Relaxed surfaces of Pt2SeSiP2 (Pca21)

Miller indices refer to the conventional cell with roughly a = 5.8 Å, b = 11.6 Å, c = 5.8 Å. A slab's termination, or an adsorbate's site, needn't be the most stable one. Unless it was free, the lattice is the bulk crystal's, which may come from another functional.

A (010) slab (8 P, 8 Pt, 4 Se and 4 Si atoms), relaxed in r2SCAN+rVV10:
24
Lattice="5.8001 0 0 0 5.8283 0 0 0 24.3371" pbc="T T F"
Se 0.554 3.468 6.942
Se 3.454 5.275 6.942
Pt 5.725 0.028 7.978
Pt 2.825 2.887 7.978
Si 2.193 0.634 8.5
Si 5.094 2.281 8.5
P 2.295 3.519 10.12
P 5.195 5.224 10.12
Pt 0.04 2.931 10.708
Pt 2.94 5.812 10.708
P 0.693 0.673 11.333
P 3.593 2.241 11.333
P 0.693 3.587 13.004
P 3.593 5.155 13.004
Pt 0.04 0.016 13.629
Pt 2.94 2.898 13.629
P 2.295 0.605 14.217
P 5.195 2.31 14.217
Si 2.193 3.548 15.837
Si 5.094 5.195 15.837
Pt 5.725 2.942 16.359
Pt 2.825 5.801 16.359
Se 0.554 0.554 17.395
Se 3.454 2.361 17.395

A (010) slab with CO added as an adsorbate (1 C, 1 O, 16 P, 16 Pt, 8 Se and 8 Si atoms), relaxed in r2SCAN+rVV10 with the first 24 atoms held:
50
Lattice="5.8001 5.8283 0 -5.8001 5.8283 0 0 0 24.3371" pbc="T T F"
Se 0.554 3.468 5.692
Se -2.346 5.275 5.692
Se 3.454 5.275 5.692
Se 0.554 9.296 5.692
Pt 2.825 2.887 6.728
Pt -0.075 5.856 6.728
Pt 5.725 5.856 6.728
Pt 2.825 8.715 6.728
Si -0.707 2.281 7.25
Si -3.607 6.462 7.25
Si 2.193 6.462 7.25
Si -0.707 8.109 7.25
P 2.295 3.519 8.87
P -0.605 5.224 8.87
P 5.195 5.224 8.87
P 2.295 9.347 8.87
Pt 0.04 2.931 9.458
Pt -2.86 5.812 9.458
Pt 2.94 5.812 9.458
Pt 0.04 8.759 9.458
P -2.207 2.241 10.083
P -5.107 6.501 10.083
P 0.693 6.501 10.083
P -2.207 8.069 10.083
P 0.701 3.596 11.75
P -2.199 5.148 11.745
P 0.695 9.421 11.742
P 3.582 5.167 11.759
Pt -2.86 2.894 12.367
Pt -5.764 5.846 12.377
Pt 0.05 5.851 12.372
Pt -2.853 8.729 12.377
P -3.507 6.43 12.948
P -0.609 8.129 12.942
P -0.61 2.303 12.952
P 2.296 6.442 13.027
Si 2.186 9.384 14.548
Si 2.216 3.489 14.601
Si -0.7 5.175 14.559
Si -0.651 10.993 14.589
Pt -0.06 2.929 15.103
Pt -2.962 5.781 15.09
Pt -0.062 8.738 15.092
Pt 2.866 5.758 15.239
Se -2.34 2.429 16.127
Se -5.207 6.378 16.137
Se 0.505 6.381 16.14
Se -2.31 8.071 16.111
C 3.269 5.269 17.075
O 3.457 5.084 18.178

A (010) slab (16 P, 16 Pt, 8 Se and 8 Si atoms), relaxed in HSE06+D4 with the first 24 atoms held:
48
Lattice="5.8001 5.8283 0 -5.8001 5.8283 0 0 0 24.3371" pbc="T T F"
Se 0.554 3.468 5.692
Se -2.346 5.275 5.692
Se 3.454 5.275 5.692
Se 0.554 9.296 5.692
Pt 2.825 2.887 6.728
Pt -0.075 5.856 6.728
Pt 5.725 5.856 6.728
Pt 2.825 8.715 6.728
Si -0.707 2.281 7.25
Si -3.607 6.462 7.25
Si 2.193 6.462 7.25
Si -0.707 8.109 7.25
P 2.295 3.519 8.87
P -0.605 5.224 8.87
P 5.195 5.224 8.87
P 2.295 9.347 8.87
Pt 0.04 2.931 9.458
Pt -2.86 5.812 9.458
Pt 2.94 5.812 9.458
Pt 0.04 8.759 9.458
P -2.207 2.241 10.083
P -5.107 6.501 10.083
P 0.693 6.501 10.083
P -2.207 8.069 10.083
P 0.687 3.597 11.718
P -2.213 5.145 11.718
P 3.587 5.145 11.718
P 0.687 9.425 11.718
Pt -2.873 2.897 12.327
Pt -5.773 5.846 12.327
Pt 0.027 5.846 12.327
Pt -2.873 8.725 12.327
P -0.626 2.305 12.905
P -3.526 6.438 12.905
P 2.274 6.438 12.905
P -0.626 8.133 12.905
Si 2.159 3.562 14.502
Si -0.742 5.18 14.502
Si 5.059 5.18 14.502
Si 2.159 9.39 14.502
Pt -0.104 2.928 15.04
Pt -3.004 5.814 15.04
Pt 2.796 5.814 15.04
Pt -0.104 8.756 15.04
Se 0.532 0.564 16.026
Se 0.532 6.392 16.026
Se -2.369 8.178 16.026
Se 3.432 8.178 16.026

A (010) slab with CO added as an adsorbate (1 C, 1 O, 16 P, 16 Pt, 8 Se and 8 Si atoms), relaxed in HSE06+D4 with the first 24 atoms held:
50
Lattice="5.8001 5.8283 0 -5.8001 5.8283 0 0 0 24.3371" pbc="T T F"
Se 0.554 3.468 5.692
Se -2.346 5.275 5.692
Se 3.454 5.275 5.692
Se 0.554 9.296 5.692
Pt 2.825 2.887 6.728
Pt -0.075 5.856 6.728
Pt 5.725 5.856 6.728
Pt 2.825 8.715 6.728
Si -0.707 2.281 7.25
Si -3.607 6.462 7.25
Si 2.193 6.462 7.25
Si -0.707 8.109 7.25
P 2.295 3.519 8.87
P -0.605 5.224 8.87
P 5.195 5.224 8.87
P 2.295 9.347 8.87
Pt 0.04 2.931 9.458
Pt -2.86 5.812 9.458
Pt 2.94 5.812 9.458
Pt 0.04 8.759 9.458
P -2.207 2.241 10.083
P -5.107 6.501 10.083
P 0.693 6.501 10.083
P -2.207 8.069 10.083
P 0.695 3.602 11.719
P -2.206 5.143 11.714
P 3.573 5.164 11.727
P 0.688 9.427 11.712
Pt -2.873 2.895 12.317
Pt -5.777 5.845 12.33
Pt 0.038 5.851 12.324
Pt -2.865 8.729 12.33
P -0.626 2.304 12.895
P -3.523 6.43 12.893
P -0.623 8.128 12.887
P 2.281 6.447 12.969
Si 2.189 3.5 14.525
Si 5.115 5.15 14.51
Si -0.728 5.158 14.477
Si 2.155 9.393 14.466
Pt -0.082 2.914 15.038
Pt -2.984 5.783 15.026
Pt -0.084 8.726 15.029
Pt 2.84 5.765 15.167
Se -2.357 2.396 16.002
Se -5.224 6.387 16.024
Se 0.494 6.384 16.028
Se -2.323 8.061 16.003
C 3.245 5.252 16.994
O 3.439 5.056 18.086
